Relaxed structures from a DFT study of a free-standing (010) film of 6 cation layers cut from antipolar orthorhombic (Pbca) Hf0.5Zr0.5O2; indexed on a 10.0 × 5.2 × 5.1 Å cell, Hf and Zr in alternate planes, at +3% biaxial strain, bare

They can include metastable forms, forms that only their symmetry keeps from distorting, and reference structures, such as a clean host or a free molecule. Many lattices were held, and may come from another functional. Learned potentials proposed many of the starting structures, and made any amorphous part.

A bulk crystal (Hf0.5Zr0.5O2), relaxed in r2SCAN+rVV10 with the lattice of the film's plane held:
{"group": "Pca2_1", "cell": {"a": 10.323, "b": 5.215, "c": 5.134}, "sites": [["Hf", "4a", 0.1158, 0.0015, 0.0352], ["O", "4a", 0.02, 0.7506, 0.7612], ["O", "4a", 0.0205, 0.2466, 0.7422], ["O", "4a", 0.2114, 0.3632, 0.1271], ["O", "4a", 0.2144, 0.8658, 0.3659], ["Zr", "4a", 0.117, 0.5014, 0.4684]]}

A film (12 Hf, 48 O and 12 Zr atoms), relaxed in r2SCAN+rVV10:
72
Lattice="5.2153 0 0 0 10.3234 0 0 0 29.2" pbc="T T F"
O 2.453 4.939 7.032
O 0.163 10.116 7.016
O 2.388 2.156 7.117
O 0.245 7.316 7.067
Hf 1.186 1.015 8.149
Hf 1.41 6.168 8.138
Zr 4.541 8.678 8.107
Zr 3.291 3.538 8.161
O 4.789 2.151 8.736
O 3.034 7.316 8.686
O 5.171 4.964 9.189
O 2.605 10.149 9.229
O 2.53 4.958 9.589
O 0.032 10.085 9.561
O 2.202 2.435 9.747
O 0.401 7.578 9.708
Zr 3.907 1.144 10.404
Zr 3.903 6.328 10.395
Hf 1.204 3.966 10.84
Hf 1.373 9.138 10.824
O 4.593 2.957 11.307
O 3.197 8.115 11.267
O 0.035 0.232 11.907
O 2.555 5.369 11.948
O 5.182 5.385 11.923
O 2.619 0.2 11.972
O 0.595 8.061 12.433
O 1.964 2.913 12.477
Zr 3.849 3.945 13.016
Zr 3.946 9.097 13.014
Hf 1.287 1.169 13.394
Hf 1.286 6.334 13.371
O 4.621 2.198 13.913
O 3.157 7.36 13.855
O 5.182 4.931 14.398
O 0.032 10.074 14.459
O 2.609 10.099 14.479
O 2.552 4.946 14.583
O 0.559 7.396 15.04
O 1.959 2.189 15.109
Zr 3.928 1.151 15.585
Zr 3.875 6.406 15.589
Hf 1.203 3.93 15.929
Hf 1.306 9.094 15.95
O 3.169 8.124 16.477
O 4.53 2.901 16.572
O 5.186 0.093 16.863
O 2.525 5.414 17.043
O 5.172 5.372 16.992
O 2.659 0.191 17.26
O 0.506 8.014 17.606
O 1.829 3.011 17.686
Zr 3.771 4.099 18.116
Zr 4.075 9.128 18.184
Hf 1.165 6.268 18.554
Hf 1.862 1.315 18.791
O 2.832 7.608 19.156
O 4.977 5.068 19.444
O 0.459 10.214 19.352
O 3.55 2.473 19.547
O 2.436 5.009 19.698
O 3.09 10.219 19.916
O 0.358 7.389 20.24
O 1.019 2.237 20.54
Zr 3.79 6.373 20.776
Hf 1.676 8.839 20.767
Zr 4.71 0.906 21.047
Hf 2.636 3.38 21.174
O 2.949 7.837 21.824
O 0.576 9.927 21.995
O 3.515 4.901 22.055
O 3.518 1.971 22.184

A film (12 Hf, 48 O and 12 Zr atoms), relaxed in r2SCAN+rVV10:
72
Lattice="5.2153 0 0 0 10.3234 0 0 0 28.9" pbc="T T F"
O 2.447 4.924 7.005
O 0.151 10.087 7.005
O 2.372 2.134 7.071
O 0.229 7.297 7.072
Hf 1.188 0.988 8.121
Zr 3.285 3.504 8.114
Hf 1.412 6.15 8.122
Zr 4.53 8.666 8.115
O 4.786 2.129 8.69
O 3.03 7.29 8.691
O 5.189 4.95 9.18
O 2.628 10.111 9.179
O 2.549 4.922 9.56
O 0.053 10.084 9.56
O 2.204 2.401 9.706
O 0.396 7.564 9.707
Zr 3.903 1.128 10.379
Zr 3.914 6.289 10.38
Hf 1.221 3.948 10.814
Hf 1.381 9.109 10.813
O 4.613 2.928 11.266
O 3.204 8.09 11.267
O 0.024 0.177 11.925
O 2.611 0.196 11.907
O 2.579 5.338 11.925
O 5.206 5.357 11.907
O 1.98 2.882 12.439
O 0.623 8.043 12.439
Zr 3.881 3.911 12.992
Zr 3.936 9.072 12.992
Hf 1.28 1.158 13.358
Hf 1.323 6.32 13.358
O 4.611 2.152 13.845
O 3.208 7.313 13.845
O 0.017 4.897 14.378
O 2.587 10.059 14.378
O 2.604 4.909 14.566
O 5.215 10.071 14.567
O 1.99 2.184 15.043
O 0.614 7.346 15.043
Zr 3.887 1.164 15.574
Zr 3.933 6.325 15.574
Hf 1.273 3.936 15.93
Hf 1.332 9.098 15.93
O 4.604 2.914 16.445
O 3.216 8.076 16.445
O 2.607 0.173 17.005
O 5.213 5.335 17.005
O 0.025 0.21 17.054
O 2.58 5.371 17.053
O 2.005 2.902 17.611
O 0.6 8.064 17.611
Zr 3.815 3.909 18.1
Zr 4.005 9.071 18.1
Hf 1.338 1.122 18.565
Hf 1.267 6.283 18.565
O 4.911 2.406 19.184
O 2.909 7.568 19.185
O 5.071 4.949 19.366
O 2.748 10.111 19.366
O 2.447 4.952 19.81
O 0.158 10.114 19.811
O 2.235 2.176 20.19
O 0.37 7.338 20.189
Hf 0.735 3.565 20.711
Hf 1.87 8.727 20.71
Zr 3.842 1.007 20.875
Zr 3.978 6.169 20.874
O 5.059 2.197 21.819
O 2.762 7.358 21.819
O 5.104 4.948 21.895
O 2.716 10.109 21.895

A film (12 Hf, 48 O and 12 Zr atoms), relaxed in r2SCAN+rVV10:
72
Lattice="5.2153 0 0 0 10.3234 0 0 0 28.9" pbc="T T F"
O 2.441 4.953 7.009
O 0.153 10.116 7.008
O 2.367 2.161 7.076
O 0.23 7.324 7.076
Hf 1.183 1.018 8.13
Zr 3.279 3.532 8.116
Hf 1.413 6.18 8.131
Zr 4.532 8.693 8.116
O 4.782 2.161 8.696
O 3.03 7.322 8.696
O 5.198 4.987 9.203
O 2.613 10.149 9.203
O 2.556 4.95 9.56
O 0.039 10.111 9.56
O 2.199 2.437 9.712
O 0.397 7.599 9.712
Zr 3.909 1.166 10.391
Zr 3.904 6.327 10.391
Hf 1.221 3.985 10.818
Hf 1.376 9.147 10.818
O 4.614 2.961 11.273
O 3.198 8.123 11.273
O 0.041 0.227 11.916
O 2.627 0.218 11.939
O 2.556 5.388 11.915
O 5.185 5.379 11.939
O 1.998 2.912 12.438
O 0.599 8.074 12.438
Zr 3.87 3.947 13.005
Zr 3.942 9.108 13.004
Hf 1.31 1.189 13.37
Hf 1.288 6.351 13.37
O 4.659 2.203 13.865
O 3.154 7.364 13.865
O 5.205 4.957 14.439
O 2.608 10.119 14.438
O 2.583 4.927 14.498
O 0.015 10.088 14.498
O 2.033 2.231 15.057
O 0.565 7.393 15.057
Zr 3.975 1.202 15.581
Zr 3.839 6.363 15.582
Hf 1.281 3.957 15.915
Hf 1.317 9.119 15.914
O 4.646 2.967 16.453
O 3.168 8.129 16.453
O 0.163 0.284 16.92
O 2.434 5.446 16.919
O 2.735 0.186 17.157
O 5.078 5.347 17.158
O 2.106 2.944 17.596
O 0.493 8.105 17.596
Zr 3.886 3.909 18.209
Zr 3.928 9.072 18.207
Hf 1.494 1.184 18.502
Hf 1.105 6.345 18.502
O 5.029 2.362 19.087
O 2.786 7.525 19.088
O 2.469 5.031 19.407
O 0.13 10.191 19.407
O 5.097 4.995 19.742
O 2.718 10.158 19.741
O 2.454 2.292 20.186
O 0.148 7.451 20.187
Zr 4.334 1.231 20.778
Hf 1.316 3.842 20.822
Zr 3.483 6.394 20.778
Hf 1.286 9.003 20.822
O 5.125 2.754 21.722
O 2.693 7.917 21.722
O 2.443 5.03 21.892
O 0.161 10.192 21.892

A film (12 Hf, 48 O and 12 Zr atoms), relaxed in r2SCAN+rVV10:
72
Lattice="5.2153 0 0 0 10.3234 0 0 0 28.5" pbc="T T F"
O 2.756 2.558 7.011
O 5.145 4.916 6.998
O 5.066 7.72 7.011
O 2.678 10.078 6.998
Zr 3.938 3.761 8.005
Zr 3.885 8.923 8.006
Hf 1.872 1.183 8.145
Hf 0.736 6.345 8.145
O 0.262 2.493 8.861
O 2.41 5.03 8.886
O 2.345 7.654 8.862
O 0.198 10.191 8.886
O 4.971 5.084 9.545
O 2.852 10.246 9.545
O 2.808 2.469 9.576
O 5.015 7.631 9.576
Zr 4.322 1.186 10.401
Hf 1.307 3.762 10.371
Zr 3.502 6.348 10.401
Hf 1.301 8.923 10.372
O 0.826 0.419 11.36
O 4.873 3 11.376
O 1.782 5.58 11.36
O 2.95 8.161 11.376
O 3.441 0.492 12.136
O 2.223 2.994 12.069
O 4.383 5.654 12.136
O 0.385 8.155 12.069
Hf 1.684 1.199 13.088
Zr 3.916 3.766 13.058
Hf 0.924 6.361 13.089
Zr 3.907 8.928 13.058
O 0.246 2.491 13.993
O 2.438 5.051 14.044
O 2.362 7.653 13.993
O 0.17 10.213 14.044
O 2.833 2.492 14.49
O 5.07 5.05 14.455
O 4.99 7.654 14.489
O 2.754 10.212 14.455
Zr 4.288 1.192 15.422
Hf 1.317 3.763 15.417
Zr 3.536 6.353 15.422
Hf 1.291 8.925 15.417
O 0.831 0.439 16.389
O 4.847 3.012 16.398
O 1.777 5.601 16.389
O 2.976 8.174 16.399
O 2.254 2.937 17.085
O 0.354 8.099 17.085
O 3.434 0.425 17.166
O 4.389 5.587 17.166
Hf 1.717 1.155 18.11
Zr 3.904 3.726 18.104
Hf 0.891 6.317 18.11
Zr 3.919 8.888 18.104
O 0.213 2.431 18.911
O 2.395 7.593 18.912
O 2.342 5.044 18.956
O 0.265 10.206 18.956
O 2.833 2.453 19.622
O 5.047 4.989 19.609
O 4.99 7.614 19.621
O 2.775 10.151 19.608
Zr 4.494 1.139 20.413
Hf 1.326 3.722 20.424
Zr 3.328 6.301 20.413
Hf 1.281 8.883 20.424
O 0.16 2.542 21.484
O 2.509 4.856 21.502
O 2.448 7.704 21.484
O 0.097 10.017 21.502
